Relaxed structures: InAs/In0.625Ga0.375As0.875Sb0.125 on In0.75Al0.25As(001)

Each layer is strained to the substrate's lattice, and an alloy is one quasirandom cell.

Bulk In0.625Ga0.375As0.875Sb0.125, strained in its (001) plane (14 As, 6 Ga, 10 In and 2 Sb atoms), relaxed in r2SCAN+rVV10:
32
Lattice="8.4584 0 0 0 8.4584 0 0 0 11.9642" pbc="T T T"
In 0.044 4.276 0.803
In 4.192 4.277 0.813
In 0.044 8.422 0.849
In 4.195 8.422 0.851
As 6.337 4.343 2.327
As 6.335 8.348 2.329
As 2.129 4.228 2.443
As 2.133 8.457 2.442
Ga 2.149 2.095 3.781
In 6.304 2.104 3.758
Ga 2.141 6.358 3.769
Ga 6.307 6.358 3.755
As 8.453 6.384 5.019
As 0.102 2.068 5.117
As 4.222 6.368 5.184
As 4.121 2.084 5.282
In 0.039 4.258 6.506
Ga 4.182 4.256 6.527
In 0.032 8.419 6.684
Ga 4.193 8.423 6.684
As 6.246 0 8.082
Sb 6.258 4.218 8.082
Sb 2.194 4.325 8.206
As 2.208 8.361 8.198
Ga 2.154 6.441 9.737
In 6.322 6.427 9.735
In 2.143 2.023 9.758
In 6.313 2.021 9.751
As 0.116 6.383 11.15
As 4.127 6.379 11.197
As 4.231 2.095 11.327
As 8.455 2.09 11.279

A superlattice of the two layers (46 As, 9 Ga, 39 In and 2 Sb atoms), relaxed in r2SCAN:
96
Lattice="8.4584 0 0 0 8.4584 0 0 0 36.5596" pbc="T T T"
In 0.016 4.25 0.744
In 4.212 4.251 0.73
In 0.016 8.44 0.726
In 4.213 8.439 0.711
As 6.34 0.001 2.258
As 2.118 4.248 2.307
As 6.34 4.229 2.27
As 2.118 8.441 2.293
In 2.116 2.111 3.833
In 6.341 2.112 3.826
In 6.342 6.347 3.826
In 2.115 6.347 3.868
As 4.231 2.113 5.389
As 8.456 2.113 5.386
As 4.24 6.345 5.401
As 8.447 6.345 5.399
In 4.232 4.226 6.949
In 8.455 4.226 6.949
In 4.232 0.003 6.951
In 8.455 0.003 6.951
As 2.115 -0.001 8.503
As 6.343 0 8.508
As 2.115 4.229 8.503
As 6.343 4.228 8.508
In 2.116 2.114 10.059
In 6.342 2.114 10.06
In 2.116 6.344 10.062
In 6.341 6.344 10.063
As 4.23 2.112 11.617
As 8.457 2.112 11.609
As -0.001 6.345 11.616
As 4.229 6.345 11.624
In 4.232 0.003 13.182
In 8.455 0.004 13.171
In 4.232 4.225 13.174
In 8.455 4.224 13.162
As 2.109 0.013 14.727
As 6.35 0.003 14.741
As 2.108 4.215 14.715
As 6.35 4.224 14.728
In 2.104 6.337 16.249
In 2.104 2.12 16.299
In 6.354 2.119 16.3
In 6.355 6.336 16.287
As 4.229 2.126 17.84
As 0.02 6.332 17.839
As 4.211 6.329 17.797
As 0 2.124 17.881
In 4.21 8.438 19.342
In 0.023 4.247 19.441
In 4.209 4.248 19.389
In 0.023 8.439 19.403
As 6.319 4.319 20.948
As 6.317 8.368 20.89
As 2.148 0 20.963
As 2.143 4.222 21.022
Ga 2.159 2.081 22.347
Ga 2.149 6.368 22.325
Ga 6.301 6.37 22.323
In 6.3 2.089 22.368
As 8.457 6.391 23.584
As 0.116 2.061 23.699
As 4.219 6.377 23.761
As 4.113 2.077 23.875
In 0.046 4.262 25.083
Ga 4.179 4.26 25.106
In 0.035 8.415 25.271
Ga 4.19 8.421 25.273
Sb 6.257 4.217 26.664
As 6.244 8.457 26.67
Sb 2.198 4.33 26.796
As 2.211 8.36 26.79
In 2.15 2.022 28.35
In 6.304 2.02 28.344
Ga 2.161 6.446 28.333
In 6.315 6.428 28.325
As 0.115 6.392 29.729
As 4.126 6.39 29.812
As 4.229 2.084 29.943
As 8.456 2.082 29.859
In 0.046 4.279 31.324
In 4.187 4.279 31.385
In 0.045 8.42 31.404
In 4.19 8.42 31.464
As 6.362 4.353 32.86
As 6.362 8.343 32.92
As 2.099 0 33.047
As 2.099 4.234 32.991
In 6.352 2.133 34.303
Ga 6.354 6.333 34.333
Ga 2.104 2.128 34.363
Ga 2.103 6.334 34.359
As 4.234 6.335 35.679
As 8.452 6.336 35.702
As 0.085 2.125 35.772
As 4.142 2.125 35.751
